Relaxed structures from a DFT study of Si on C's site near the interface of SiO2 on 4H-SiC(11-20)

They can include metastable forms and reference structures, such as a clean host or a free molecule. Learned potentials proposed many of the starting structures, and made any amorphous part.

A periodic cell (C79H4O57Si107, charge +1, net moment 1 μB), relaxed in r2SCAN:
247
Lattice="10.6618 0 0 0 10.0772 0 0.455 0.5969 26.1351" pbc="T T T"
O 0.179 1.359 0.001
Si 2.883 0.132 0.601
C 8.088 2.049 0.603
C 6.428 9.456 0.623
C 2.819 2.033 0.652
Si 4.555 5.128 0.722
C 4.544 7.017 0.666
Si 6.348 7.558 0.663
Si 8.122 0.167 0.759
Si 6.324 2.67 0.806
C 0.917 4.432 0.782
C 6.333 4.542 0.804
Si 9.933 5.29 0.806
C 10.041 7.201 0.754
Si 0.996 2.52 0.885
Si 1.115 7.746 0.913
Si 5.449 0.107 2.179
Si 3.694 2.637 2.244
Si 9.01 2.682 2.199
C 7.263 7.06 2.232
C 3.654 9.569 2.203
C 5.45 1.996 2.293
C 3.679 4.525 2.261
C 9.026 4.579 2.285
Si 1.901 5.126 2.286
Si 7.239 5.175 2.315
Si 3.72 7.667 2.261
Si 9.03 7.726 2.266
C 9.018 9.61 2.271
Si 0.094 0.151 2.427
C 0.123 2.022 2.417
C 1.958 7.042 2.352
C 6.351 9.574 3.742
Si 2.808 0.136 3.788
Si 8.117 0.162 3.809
C 2.797 2.026 3.787
C 8.126 2.05 3.765
Si 6.345 2.644 3.819
C 1.024 4.549 3.838
C 6.347 4.534 3.824
Si 4.577 5.164 3.807
Si 9.908 5.178 3.832
C 4.604 7.063 3.786
C 9.914 7.078 3.799
Si 6.375 7.689 3.784
Si 1.028 2.668 3.893
Si 1.034 7.675 3.864
C 1.041 9.56 3.853
Si 5.468 0.133 5.317
C 5.467 2.024 5.345
Si 3.694 2.65 5.337
Si 9.017 2.662 5.335
C 3.693 4.54 5.339
C 9.021 4.547 5.349
C 7.254 7.07 5.322
Si 3.706 7.691 5.334
Si 9.024 7.699 5.344
C 3.696 9.578 5.314
C 9.015 9.592 5.331
Si 0.131 0.144 5.385
C 0.131 2.032 5.392
Si 1.924 5.175 5.371
Si 7.244 5.173 5.355
C 1.931 7.064 5.369
C 2.8 2.03 6.864
C 8.129 2.034 6.862
Si 1.026 2.659 6.916
Si 6.355 2.655 6.885
C 1.031 4.545 6.894
C 6.36 4.543 6.881
Si 4.587 5.174 6.88
Si 9.917 5.179 6.885
C 4.592 7.068 6.859
C 9.921 7.074 6.869
Si 1.036 7.694 6.9
Si 6.365 7.695 6.867
C 1.03 9.581 6.891
C 6.357 9.582 6.851
Si 2.806 10.214 6.87
Si 8.129 10.219 6.876
C 5.464 2.032 8.413
C 10.793 2.035 8.438
Si 3.69 2.655 8.406
Si 9.02 2.661 8.408
C 3.699 4.543 8.408
C 9.03 4.548 8.406
Si 1.926 5.178 8.431
Si 7.255 5.178 8.416
C 1.93 7.072 8.419
C 7.259 7.072 8.394
Si 3.704 7.694 8.4
Si 9.033 7.699 8.411
C 3.694 9.581 8.396
C 9.022 9.587 8.401
Si 5.467 10.215 8.403
Si 10.797 10.22 8.43
C 2.794 2.028 9.923
C 8.124 2.035 9.928
C 6.369 4.546 9.947
Si 4.595 5.175 9.947
Si 9.928 5.181 9.94
C 4.602 7.068 9.917
C 9.933 7.075 9.935
Si 6.375 7.698 9.934
C 6.355 9.587 9.934
Si 2.8 10.214 9.94
Si 8.13 10.218 9.939
Si 1.023 2.662 9.978
Si 6.351 2.658 9.958
C 1.039 4.548 9.962
Si 1.042 7.7 9.957
C 1.024 9.59 9.953
C 5.447 2.038 11.492
C 10.781 2.052 11.524
Si 3.676 2.653 11.455
Si 9.011 2.663 11.457
C 3.707 4.534 11.475
C 9.046 4.552 11.462
Si 1.943 5.184 11.5
Si 7.268 5.18 11.478
C 1.942 7.075 11.479
C 7.291 7.076 11.455
Si 3.715 7.685 11.45
Si 9.062 7.708 11.477
C 3.688 9.574 11.469
C 9.018 9.592 11.466
Si 5.45 10.224 11.473
Si 10.792 10.23 11.494
C 2.744 2.009 12.93
C 4.659 7.009 12.918
C 8.079 2.015 12.957
Si 6.334 2.661 13.046
C 6.387 4.543 13.026
Si 4.606 5.133 13.019
Si 9.968 5.21 12.976
C 9.968 7.089 13.016
Si 1.086 7.716 13.033
Si 6.394 7.712 12.969
C 1.012 9.59 13.019
C 6.315 9.602 12.999
Si 2.776 10.207 13.004
Si 8.09 10.196 12.996
Si 1.029 2.701 13.072
C 1.095 4.598 13.068
Si 8.972 2.713 14.372
Si 3.871 7.655 14.421
Si 3.574 2.569 14.457
C 9.051 4.585 14.465
Si 7.305 5.274 14.497
C 7.274 7.132 14.509
Si 9.034 7.668 14.548
C 3.737 9.499 14.487
C 8.993 9.525 14.477
Si 10.697 10.194 14.505
C 5.363 2.014 14.58
C 10.707 2.006 14.556
C 3.734 4.474 14.599
Si 1.998 5.301 14.631
C 2.084 7.184 14.562
Si 5.463 10.198 14.594
H 8.508 9.91 15.383
H 2.864 2.063 15.647
O 8.367 2.305 15.843
O 4.778 7.24 15.755
O 6.215 9.443 15.848
O 3.076 9.477 15.809
O 5.464 2.666 15.897
O 0.964 5.013 15.858
O 6.468 4.967 15.862
Si 10.013 5.253 15.93
O 9.705 6.869 15.87
O 0.569 9.467 15.863
O 0.279 2.388 15.971
Si 5.012 4.265 15.983
Si 6.317 7.797 15.983
Si 1.796 8.416 15.966
Si 9.577 2.715 16.86
O 9.554 4.324 17.202
O 4.393 4.653 17.402
O 6.989 7.467 17.43
O 1.678 7.684 17.388
O 9.408 1.808 18.151
Si 1.683 8.129 18.935
Si 7.182 8.125 18.909
Si 4.586 4.551 18.984
O 8.543 9.003 18.997
O 5.849 8.995 19.133
O 3.173 8.65 19.199
O 0.512 9.19 19.243
O 6.135 4.504 19.416
O 3.934 3.199 19.494
Si 9.222 2.163 19.705
O 3.85 5.814 19.671
O 4.261 0.739 19.864
O 1.433 6.875 19.916
Si 4.475 9.24 19.913
O 10.207 3.406 20.015
Si 9.766 9.388 19.998
O 1.782 1.987 20.063
O 7.709 2.521 20.081
O 7.295 7.08 20.133
Si 3.376 1.968 20.329
O 9.632 0.838 20.506
Si 2.543 5.951 20.623
Si 0.958 3.213 20.747
Si 6.858 3.747 20.652
O 1.85 4.535 20.826
O 7.776 4.848 21.378
O 9.728 8.546 21.376
O 4.577 8.666 21.426
Si 7.233 6.35 21.566
O 5.817 3.241 21.761
O 3.569 2.042 21.947
O 3.072 6.568 22.032
O 5.715 6.389 22.149
O 0.65 2.843 22.251
Si 4.446 7.364 22.369
Si 4.975 2.261 22.707
O 8.179 6.984 22.707
Si 8.986 8.37 22.786
O 5.822 0.918 22.992
O 7.936 9.536 23.157
Si 0.946 2.754 23.79
Si 7.125 0.63 23.91
O 4.415 7.839 23.921
O 1.394 1.168 23.966
O 8.046 1.957 23.962
O 10.109 8.225 23.956
O 4.64 2.922 24.136
O 10.221 3.35 24.393
O 2.161 3.676 24.4
O 7.726 4.455 24.459
Si 8.695 3.147 24.84
Si 3.611 3.575 25.167
Si 4.019 8.325 25.387
Si 10.303 8.91 25.39
O 6.496 10.418 25.398
Si 7.81 5.719 25.503
O 7.462 7.345 25.475
O 4.032 9.965 25.494
Si 1.248 10.639 25.476
O 4.204 5.05 25.575
O 9.216 10.108 25.572
O 9.427 5.634 25.676
O 2.433 7.946 25.703
H 6.031 2.806 25.776
H 1.884 5.385 26.02

A periodic cell (C79H4O57Si107, charge +1, net moment 1 μB), relaxed in r2SCAN:
247
Lattice="10.6618 0 0 0 10.0772 0 0.455 0.5969 26.1351" pbc="T T T"
Si 0.907 9.992 0.166
Si 3.065 0.218 0.53
C 8.145 2.1 0.539
C 2.966 2.155 0.594
C 6.455 9.528 0.624
Si 8.147 0.195 0.74
Si 4.624 5.205 0.722
C 4.602 7.079 0.657
C 10.076 7.229 0.707
Si 6.383 7.633 0.666
Si 1.143 2.666 0.82
Si 6.374 2.731 0.782
C 0.976 4.537 0.759
C 6.382 4.6 0.812
Si 9.948 5.343 0.793
Si 1.21 7.609 0.813
Si 5.502 0.168 2.187
Si 3.772 2.715 2.216
Si 9.047 2.756 2.153
C 3.731 4.591 2.245
C 7.301 7.126 2.223
Si 3.761 7.735 2.232
Si 9.071 7.789 2.24
C 3.723 9.639 2.171
Si 0.064 0.234 2.286
C 0.157 2.119 2.274
C 5.516 2.057 2.274
C 9.058 4.641 2.274
Si 1.956 5.186 2.294
Si 7.279 5.244 2.313
C 2.008 7.074 2.337
C 8.992 9.669 2.28
Si 2.828 0.201 3.728
C 2.83 2.093 3.734
C 8.171 2.11 3.731
C 1.052 9.637 3.743
C 6.373 9.636 3.749
Si 8.131 0.215 3.799
Si 1.053 2.723 3.817
Si 6.392 2.71 3.802
C 1.054 4.601 3.816
C 6.383 4.599 3.816
Si 4.614 5.234 3.795
Si 9.942 5.238 3.817
C 4.636 7.131 3.768
C 9.945 7.137 3.775
Si 1.06 7.748 3.812
Si 6.407 7.754 3.775
Si 0.159 0.196 5.317
Si 5.48 0.193 5.301
C 0.162 2.087 5.327
C 5.494 2.087 5.32
Si 3.717 2.712 5.303
Si 9.049 2.72 5.307
C 3.718 4.603 5.318
C 9.05 4.606 5.334
Si 1.946 5.237 5.348
Si 7.273 5.234 5.346
C 1.947 7.132 5.334
C 7.281 7.129 5.312
Si 3.724 7.756 5.309
Si 9.051 7.759 5.323
C 3.704 9.644 5.279
C 9.04 9.65 5.313
Si 2.821 0.195 6.838
C 2.823 2.09 6.834
C 8.154 2.092 6.842
C 4.608 7.129 6.838
C 1.045 9.642 6.847
C 6.373 9.642 6.836
Si 8.151 0.198 6.857
Si 1.047 2.714 6.874
Si 6.377 2.713 6.867
C 1.051 4.603 6.871
C 6.381 4.602 6.869
Si 4.606 5.234 6.863
Si 9.938 5.236 6.873
C 9.94 7.132 6.853
Si 1.054 7.754 6.87
Si 6.384 7.754 6.851
Si 0.151 0.198 8.398
Si 5.483 0.194 8.387
C 0.151 2.091 8.406
C 5.484 2.089 8.397
Si 3.707 2.711 8.384
Si 9.038 2.716 8.396
C 3.715 4.6 8.392
C 9.046 4.604 8.396
Si 1.94 5.233 8.413
Si 7.27 5.234 8.407
C 1.942 7.129 8.396
C 7.273 7.129 8.382
Si 3.718 7.751 8.38
Si 9.047 7.755 8.396
C 3.706 9.639 8.374
C 9.037 9.643 8.387
C 2.81 2.083 9.906
C 8.142 2.09 9.93
Si 6.367 2.712 9.948
C 1.051 4.601 9.946
C 6.381 4.601 9.939
Si 4.606 5.229 9.935
Si 9.938 5.234 9.934
C 4.611 7.122 9.9
C 9.943 7.129 9.925
Si 1.052 7.754 9.937
Si 6.386 7.752 9.921
C 1.034 9.646 9.933
C 6.366 9.642 9.922
Si 2.812 10.268 9.922
Si 8.143 10.272 9.929
Si 1.036 2.714 9.959
Si 3.689 2.704 11.443
C 7.297 7.128 11.444
Si 3.721 7.737 11.433
C 5.465 2.09 11.486
C 10.793 2.104 11.515
Si 9.023 2.715 11.474
C 3.714 4.586 11.466
C 9.053 4.603 11.464
Si 1.948 5.234 11.487
Si 7.276 5.231 11.476
C 1.946 7.128 11.463
Si 9.068 7.759 11.469
C 3.696 9.627 11.457
C 9.025 9.645 11.461
Si 5.461 10.276 11.463
Si 10.8 10.282 11.482
C 2.753 2.058 12.918
C 4.664 7.059 12.9
C 8.103 2.07 13.005
Si 6.349 2.711 13.048
C 6.394 4.593 13.028
Si 4.613 5.182 13.013
Si 9.964 5.253 12.985
C 9.967 7.136 13.012
Si 1.086 7.766 13.017
Si 6.399 7.761 12.956
C 1.013 9.642 13.015
C 6.321 9.652 12.993
Si 8.1 10.25 12.998
Si 2.779 10.256 12.995
Si 1.036 2.748 13.07
C 1.095 4.644 13.057
Si 3.582 2.615 14.446
Si 3.864 7.703 14.396
Si 8.992 2.751 14.458
C 9.048 4.631 14.494
Si 7.296 5.32 14.512
C 2.085 7.228 14.534
C 7.274 7.18 14.501
Si 9.033 7.724 14.54
C 3.733 9.544 14.485
C 9.002 9.579 14.478
Si 10.712 10.239 14.522
C 5.371 2.062 14.572
C 10.739 2.058 14.593
C 3.736 4.52 14.594
Si 2.004 5.348 14.609
Si 5.46 10.244 14.586
H 8.51 9.958 15.382
H 2.883 2.099 15.638
O 4.759 7.277 15.73
O 0.973 5.079 15.838
O 3.073 9.497 15.814
O 6.207 9.483 15.839
O 5.482 2.715 15.887
O 6.436 5.032 15.874
Si 10.027 5.333 15.932
O 9.708 6.944 15.868
O 0.574 9.487 15.875
O 8.476 2.353 15.984
O 0.366 2.45 15.999
Si 4.99 4.305 15.998
Si 6.294 7.835 15.958
Si 1.796 8.427 15.963
Si 9.716 2.817 16.955
O 9.623 4.436 17.238
O 1.666 7.614 17.345
O 4.327 4.613 17.431
O 6.921 7.486 17.411
O 9.745 2.064 18.354
Si 1.707 7.744 18.947
Si 7.113 8.13 18.887
Si 4.526 4.218 18.975
O 8.562 8.867 18.964
O 5.805 9.07 19.119
O 4.084 2.697 19.229
O 6.091 4.322 19.342
O 3.29 7.945 19.257
O 0.6 8.857 19.371
O 3.587 10.351 19.673
O 1.353 6.405 19.802
Si 9.318 2.069 19.905
O 3.653 5.159 19.935
Si 4.37 8.979 19.857
Si 9.796 9.162 19.99
O 7.759 2.419 20.082
O 7.109 7.063 20.091
Si 3.303 1.723 20.225
O 1.729 2.073 20.218
O 9.68 0.616 20.467
Si 6.885 3.667 20.589
O 10.128 3.144 20.799
Si 2.397 5.665 20.802
Si 0.973 2.973 21.317
O 7.746 4.848 21.264
O 9.634 8.33 21.364
O 4.619 8.603 21.413
O 1.644 4.423 21.508
Si 7.069 6.291 21.501
O 5.852 3.214 21.725
O 3.725 1.798 21.788
O 5.541 6.21 22.046
O 2.95 6.62 21.999
Si 4.383 7.302 22.342
Si 5.019 2.212 22.64
O 7.885 7.004 22.693
O 1.049 2.229 22.785
Si 8.855 8.276 22.764
O 5.903 0.927 23.003
O 8.005 9.588 23.145
Si 7.208 0.679 23.914
O 8.133 2.019 23.922
O 4.48 7.796 23.882
O 4.577 2.934 24.013
O 9.922 8.011 23.952
Si 0.946 3.031 24.16
O 10.153 3.68 24.229
O 2.25 3.958 24.414
O 7.669 4.545 24.437
Si 8.677 3.268 24.787
O 0.909 9.742 24.97
Si 3.731 3.706 25.125
Si 4.067 8.309 25.34
Si 10.227 8.832 25.279
O 4.084 9.952 25.421
O 6.55 10.526 25.399
O 4.366 5.153 25.508
Si 7.812 5.792 25.501
O 7.496 7.419 25.476
O 9.229 10.083 25.58
O 0.958 2.212 25.659
H 6.062 2.894 25.746
O 9.421 5.65 25.685
O 2.552 7.73 25.653
H 1.953 5.537 26.025

A periodic cell (C79H4O57Si107, charge +2), relaxed in r2SCAN:
247
Lattice="10.6618 0 0 0 10.0772 0 0.455 0.5969 26.1351" pbc="T T T"
Si 0.877 0.041 0.106
Si 3.064 0.222 0.52
C 8.144 2.101 0.533
C 2.953 2.163 0.594
C 6.462 9.527 0.612
Si 8.147 0.2 0.737
Si 4.628 5.204 0.718
C 4.603 7.08 0.65
C 10.07 7.24 0.707
Si 6.389 7.635 0.662
Si 1.15 2.7 0.832
Si 6.371 2.731 0.774
C 0.973 4.573 0.762
C 6.382 4.602 0.803
Si 9.911 5.32 0.8
Si 1.188 7.287 0.801
Si 5.507 0.17 2.182
Si 3.774 2.711 2.222
Si 9.038 2.744 2.152
C 3.737 4.591 2.244
C 7.3 7.123 2.219
Si 3.779 7.746 2.226
C 3.721 9.643 2.158
Si 0.056 0.218 2.285
C 0.162 2.11 2.257
C 5.516 2.058 2.267
C 9.052 4.633 2.276
Si 1.976 5.168 2.326
Si 7.27 5.241 2.313
C 2.018 7.089 2.338
Si 9.058 7.793 2.262
C 8.986 9.668 2.278
Si 2.83 0.201 3.73
C 2.83 2.092 3.731
C 8.17 2.107 3.727
C 1.051 9.636 3.735
C 6.37 9.635 3.744
Si 8.127 0.214 3.806
Si 1.054 2.713 3.821
Si 6.39 2.708 3.804
C 1.051 4.597 3.817
C 6.382 4.598 3.814
Si 4.618 5.236 3.804
Si 9.937 5.236 3.825
C 4.634 7.133 3.761
C 9.944 7.135 3.774
Si 1.05 7.755 3.825
Si 6.405 7.756 3.78
Si 0.155 0.196 5.323
Si 5.479 0.194 5.305
C 0.16 2.086 5.322
C 5.493 2.086 5.317
Si 3.718 2.712 5.311
Si 9.046 2.718 5.312
C 3.716 4.603 5.316
C 9.049 4.604 5.332
C 1.946 7.131 5.327
C 7.279 7.128 5.309
Si 3.724 7.758 5.313
Si 9.046 7.759 5.334
C 3.702 9.644 5.274
C 9.038 9.649 5.311
Si 1.946 5.236 5.36
Si 7.272 5.233 5.353
Si 2.819 0.196 6.843
C 2.822 2.089 6.832
C 8.153 2.092 6.839
C 4.606 7.129 6.835
C 1.044 9.641 6.844
C 6.372 9.641 6.834
Si 8.149 0.198 6.863
Si 1.047 2.714 6.88
Si 6.375 2.713 6.873
C 1.049 4.602 6.87
C 6.379 4.602 6.868
Si 4.606 5.234 6.87
Si 9.936 5.235 6.88
C 9.938 7.131 6.852
Si 1.051 7.754 6.876
Si 6.381 7.754 6.857
Si 0.149 0.198 8.403
Si 5.481 0.194 8.392
C 0.15 2.091 8.404
C 5.483 2.088 8.396
Si 3.706 2.712 8.39
Si 9.037 2.716 8.402
C 3.713 4.6 8.392
C 9.044 4.603 8.396
Si 1.939 5.233 8.42
Si 7.269 5.234 8.413
C 1.94 7.129 8.394
C 7.271 7.129 8.381
Si 3.716 7.752 8.385
Si 9.045 7.755 8.402
C 3.705 9.639 8.372
C 9.035 9.643 8.386
C 2.808 2.083 9.905
C 8.141 2.09 9.929
C 1.049 4.601 9.946
C 6.38 4.6 9.94
Si 4.605 5.229 9.941
Si 9.937 5.234 9.94
C 4.609 7.123 9.899
C 9.941 7.128 9.925
Si 1.05 7.755 9.941
Si 6.384 7.753 9.926
C 1.032 9.646 9.932
C 6.365 9.642 9.921
Si 2.81 10.268 9.926
Si 8.141 10.272 9.934
Si 1.035 2.714 9.964
Si 6.366 2.712 9.953
Si 3.688 2.704 11.447
C 7.296 7.128 11.445
Si 3.719 7.737 11.437
C 5.464 2.09 11.486
C 10.792 2.104 11.514
Si 9.022 2.715 11.478
C 3.713 4.586 11.466
C 9.051 4.603 11.465
Si 1.947 5.234 11.492
Si 7.274 5.231 11.48
C 1.944 7.128 11.462
Si 9.066 7.759 11.473
C 3.694 9.627 11.457
C 9.024 9.645 11.462
Si 5.459 10.276 11.467
Si 10.798 10.282 11.486
C 2.752 2.058 12.919
C 4.663 7.059 12.901
C 8.102 2.07 13.005
C 6.393 4.593 13.029
Si 4.612 5.182 13.017
Si 9.963 5.253 12.989
C 9.966 7.136 13.013
Si 1.084 7.766 13.02
Si 6.397 7.762 12.96
C 1.012 9.642 13.016
C 6.32 9.653 12.994
Si 2.778 10.257 12.999
Si 8.098 10.25 13.002
Si 1.036 2.748 13.073
Si 6.348 2.711 13.052
C 1.094 4.644 13.058
Si 3.58 2.615 14.449
Si 3.863 7.703 14.398
Si 8.99 2.751 14.459
C 9.047 4.631 14.496
Si 7.296 5.32 14.515
C 2.083 7.228 14.534
C 7.273 7.18 14.503
Si 9.032 7.724 14.544
C 3.732 9.545 14.487
C 9 9.58 14.48
Si 10.71 10.24 14.525
C 5.37 2.062 14.575
C 10.738 2.058 14.594
C 3.734 4.52 14.596
Si 2.003 5.348 14.612
Si 5.459 10.245 14.59
H 8.508 9.96 15.383
H 2.879 2.097 15.639
O 4.758 7.276 15.732
O 0.973 5.079 15.84
O 3.072 9.498 15.814
O 6.207 9.482 15.842
O 5.481 2.716 15.889
O 6.435 5.033 15.877
Si 10.027 5.333 15.936
O 9.707 6.943 15.871
O 0.572 9.486 15.878
O 8.473 2.352 15.983
O 0.365 2.451 15.999
Si 4.99 4.306 15.999
Si 6.292 7.834 15.96
Si 1.795 8.427 15.963
Si 9.713 2.817 16.953
O 9.622 4.434 17.241
O 1.67 7.613 17.345
O 4.328 4.614 17.435
O 6.919 7.486 17.417
O 9.737 2.059 18.351
Si 1.714 7.741 18.944
Si 7.118 8.138 18.886
Si 4.532 4.212 18.973
O 8.568 8.874 18.962
O 5.809 9.077 19.125
O 4.123 2.678 19.222
O 3.3 7.926 19.262
O 6.093 4.34 19.355
O 0.612 8.861 19.374
O 3.565 10.337 19.673
O 1.353 6.407 19.807
Si 4.37 8.976 19.85
Si 9.312 2.065 19.899
O 3.64 5.124 19.946
Si 9.806 9.166 19.981
O 7.754 2.417 20.092
O 7.123 7.079 20.103
Si 3.311 1.722 20.206
O 1.743 2.102 20.197
O 9.686 0.618 20.471
Si 6.89 3.673 20.59
O 10.124 3.144 20.793
Si 2.394 5.663 20.803
Si 0.972 2.985 21.293
O 7.758 4.849 21.269
O 9.645 8.333 21.361
O 4.622 8.607 21.412
O 1.625 4.436 21.531
Si 7.086 6.293 21.501
O 5.859 3.226 21.738
O 3.726 1.798 21.776
O 2.961 6.61 22.004
O 5.559 6.215 22.054
Si 4.392 7.3 22.326
Si 5.018 2.212 22.623
O 7.907 6.994 22.705
O 1.05 2.237 22.773
Si 8.867 8.275 22.754
O 5.9 0.926 22.997
O 8.014 9.581 23.155
Si 7.206 0.676 23.897
O 8.138 2.013 23.917
O 4.482 7.793 23.877
O 9.945 8.03 23.948
O 4.56 2.919 24.009
Si 0.944 3.07 24.12
O 10.15 3.698 24.234
O 2.242 3.983 24.425
O 7.667 4.544 24.433
Si 8.671 3.266 24.775
O 0.971 9.697 25.033
Si 3.732 3.707 25.113
Si 4.099 8.322 25.326
Si 10.24 8.842 25.275
O 4.076 9.956 25.414
O 6.552 10.52 25.389
O 4.357 5.155 25.51
Si 7.801 5.798 25.484
O 7.496 7.427 25.47
O 0.953 2.238 25.647
O 2.556 7.754 25.637
O 9.275 10.11 25.582
H 6.058 2.895 25.738
O 9.417 5.677 25.67
H 1.946 5.516 26

A periodic cell (C79H4O57Si107, charge +2), relaxed in r2SCAN:
247
Lattice="10.6618 0 0 0 10.0772 0 0.455 0.5969 26.1351" pbc="T T T"
O 0.155 1.269 0.075
C 8.09 2.053 0.606
C 4.55 7.024 0.647
C 6.42 9.457 0.626
Si 2.894 0.099 0.697
C 2.798 1.99 0.654
Si 4.562 5.123 0.711
C 10.063 7.207 0.744
Si 6.359 7.56 0.66
Si 8.115 0.175 0.751
Si 6.324 2.675 0.801
C 0.921 4.411 0.782
C 6.342 4.548 0.794
Si 9.94 5.274 0.805
Si 1.167 7.634 0.842
Si 0.984 2.496 0.888
Si 5.472 0.11 2.192
Si 3.697 2.631 2.248
Si 8.992 2.705 2.205
C 7.278 7.069 2.227
C 3.689 9.555 2.239
C 5.454 1.998 2.29
C 3.689 4.519 2.254
C 9.028 4.592 2.285
Si 1.914 5.109 2.287
Si 7.241 5.185 2.312
C 1.975 7.037 2.332
Si 3.743 7.655 2.262
Si 9.049 7.726 2.269
C 9.035 9.617 2.256
C 0.112 2.067 2.441
Si 10.687 0.254 2.54
C 6.367 9.576 3.745
Si 2.827 0.147 3.804
Si 8.116 0.173 3.825
C 2.801 2.033 3.79
C 8.127 2.057 3.767
Si 6.346 2.652 3.823
C 6.356 4.54 3.819
C 1.035 4.566 3.84
Si 4.587 5.163 3.81
Si 9.914 5.185 3.837
C 4.618 7.06 3.783
C 9.925 7.085 3.794
Si 1.041 7.673 3.848
Si 6.389 7.69 3.787
C 1.054 9.567 3.817
Si 1.042 2.695 3.915
Si 5.479 0.142 5.327
C 5.473 2.031 5.345
Si 3.703 2.66 5.347
Si 9.022 2.673 5.344
C 3.702 4.547 5.338
C 9.03 4.556 5.348
C 7.265 7.076 5.32
Si 3.718 7.695 5.336
Si 9.034 7.704 5.349
C 3.707 9.583 5.316
C 9.027 9.6 5.329
Si 0.134 0.158 5.4
C 0.138 2.042 5.395
Si 1.935 5.188 5.377
Si 7.252 5.18 5.359
C 1.94 7.078 5.354
C 2.808 2.038 6.865
C 8.136 2.042 6.863
Si 1.036 2.669 6.927
Si 6.362 2.664 6.892
C 1.04 4.556 6.892
C 6.369 4.551 6.879
Si 4.597 5.181 6.885
Si 9.927 5.187 6.891
C 4.601 7.075 6.855
C 9.932 7.083 6.865
Si 1.046 7.699 6.898
Si 6.375 7.701 6.871
C 1.044 9.587 6.882
C 6.367 9.589 6.852
Si 2.82 10.223 6.878
Si 8.136 10.228 6.885
C 5.473 2.039 8.413
C 10.802 2.043 8.438
Si 3.7 2.664 8.413
Si 9.028 2.67 8.415
C 3.708 4.551 8.407
C 9.038 4.556 8.405
Si 1.936 5.186 8.436
Si 7.264 5.186 8.421
C 1.939 7.08 8.413
C 7.269 7.08 8.392
Si 3.714 7.701 8.404
Si 9.042 7.706 8.415
C 3.704 9.588 8.396
C 9.032 9.594 8.399
Si 5.476 10.223 8.41
Si 10.804 10.229 8.434
C 2.802 2.036 9.923
C 8.133 2.042 9.928
C 6.378 4.553 9.946
Si 9.936 5.189 9.945
C 4.611 7.075 9.915
C 9.942 7.082 9.933
Si 6.384 7.706 9.938
C 1.033 9.597 9.949
C 6.364 9.594 9.933
Si 2.809 10.222 9.946
Si 8.138 10.226 9.945
Si 1.032 2.67 9.984
Si 6.36 2.666 9.964
C 1.048 4.556 9.961
Si 4.604 5.183 9.951
Si 1.05 7.707 9.958
C 5.456 2.045 11.493
C 10.789 2.059 11.523
Si 3.685 2.66 11.459
Si 9.02 2.671 11.463
C 3.715 4.541 11.473
C 9.053 4.559 11.463
Si 1.952 5.191 11.503
Si 7.277 5.187 11.482
C 1.95 7.083 11.475
C 7.299 7.083 11.453
Si 3.723 7.693 11.452
Si 9.069 7.715 11.48
C 3.696 9.581 11.469
C 9.027 9.599 11.466
Si 5.458 10.232 11.478
Si 10.8 10.238 11.496
C 2.753 2.016 12.929
C 4.666 7.016 12.915
C 8.088 2.022 12.96
C 6.395 4.55 13.026
Si 4.614 5.141 13.021
Si 9.976 5.217 12.98
C 9.976 7.096 13.015
Si 1.093 7.724 13.033
Si 6.401 7.719 12.969
C 1.02 9.597 13.017
C 6.322 9.609 13
Si 2.784 10.215 13.007
Si 8.098 10.204 13
Si 1.038 2.709 13.073
Si 6.343 2.669 13.051
C 1.103 4.606 13.067
Si 8.981 2.719 14.378
Si 3.876 7.661 14.42
Si 3.582 2.576 14.46
C 9.059 4.591 14.468
Si 7.313 5.279 14.499
C 7.282 7.137 14.504
Si 9.041 7.675 14.549
C 3.745 9.505 14.489
C 9.001 9.532 14.478
Si 10.704 10.202 14.506
C 5.371 2.021 14.583
C 10.718 2.014 14.556
C 3.741 4.481 14.596
Si 2.006 5.308 14.632
C 2.091 7.191 14.559
Si 5.471 10.204 14.598
H 8.516 9.917 15.383
H 2.869 2.068 15.647
O 4.783 7.241 15.75
O 6.223 9.444 15.848
O 3.085 9.478 15.813
O 8.384 2.31 15.852
O 5.467 2.675 15.9
O 0.973 5.021 15.858
O 6.472 4.974 15.862
Si 10.023 5.261 15.933
O 9.712 6.878 15.871
O 0.578 9.476 15.862
O 0.297 2.397 15.966
Si 5.015 4.276 15.982
Si 6.321 7.797 15.975
Si 1.802 8.422 15.965
Si 9.6 2.723 16.862
O 9.57 4.332 17.206
O 4.383 4.67 17.396
O 6.995 7.454 17.417
O 1.672 7.685 17.385
O 9.453 1.818 18.157
Si 1.641 8.108 18.935
Si 7.155 8.122 18.891
Si 4.559 4.56 18.977
O 8.499 9.022 18.995
O 5.804 8.971 19.088
O 3.123 8.626 19.248
O 0.473 9.172 19.243
O 6.105 4.517 19.418
O 3.915 3.203 19.484
Si 9.214 2.167 19.704
O 3.807 5.806 19.678
O 4.234 0.734 19.821
O 1.378 6.837 19.897
Si 4.449 9.234 19.89
O 1.76 2.001 20.035
O 7.69 2.521 20.04
Si 9.728 9.391 19.99
O 10.181 3.414 20.063
O 7.269 7.083 20.123
Si 3.355 1.962 20.297
O 9.608 0.838 20.512
Si 6.838 3.736 20.63
Si 2.503 5.952 20.629
Si 0.946 3.208 20.757
O 1.829 4.533 20.903
O 7.75 4.835 21.37
O 9.678 8.541 21.368
O 4.599 8.686 21.412
Si 7.191 6.332 21.54
O 5.812 3.208 21.748
O 3.548 2.02 21.922
O 3.035 6.62 22.02
O 5.67 6.363 22.117
O 0.663 2.754 22.254
Si 4.434 7.379 22.334
Si 4.952 2.239 22.68
O 8.116 6.97 22.702
Si 8.931 8.347 22.765
O 5.787 0.894 22.994
O 7.907 9.52 23.183
Si 0.969 2.735 23.783
Si 7.08 0.611 23.915
O 4.447 7.869 23.894
O 10.059 8.171 23.936
O 1.476 1.163 24.03
O 8.012 1.931 23.998
O 4.623 2.897 24.119
O 10.237 3.276 24.418
O 2.15 3.672 24.422
O 7.751 4.447 24.455
Si 8.693 3.126 24.839
Si 3.613 3.545 25.163
Si 4.015 8.307 25.354
Si 10.246 8.85 25.36
O 6.428 10.388 25.407
Si 7.826 5.718 25.49
O 7.489 7.35 25.479
O 3.867 9.957 25.499
Si 1.147 10.577 25.463
O 4.206 5.016 25.584
O 2.446 7.826 25.633
O 9.205 10.086 25.574
O 9.446 5.636 25.668
H 6.034 2.809 25.768
H 1.886 5.351 26.014
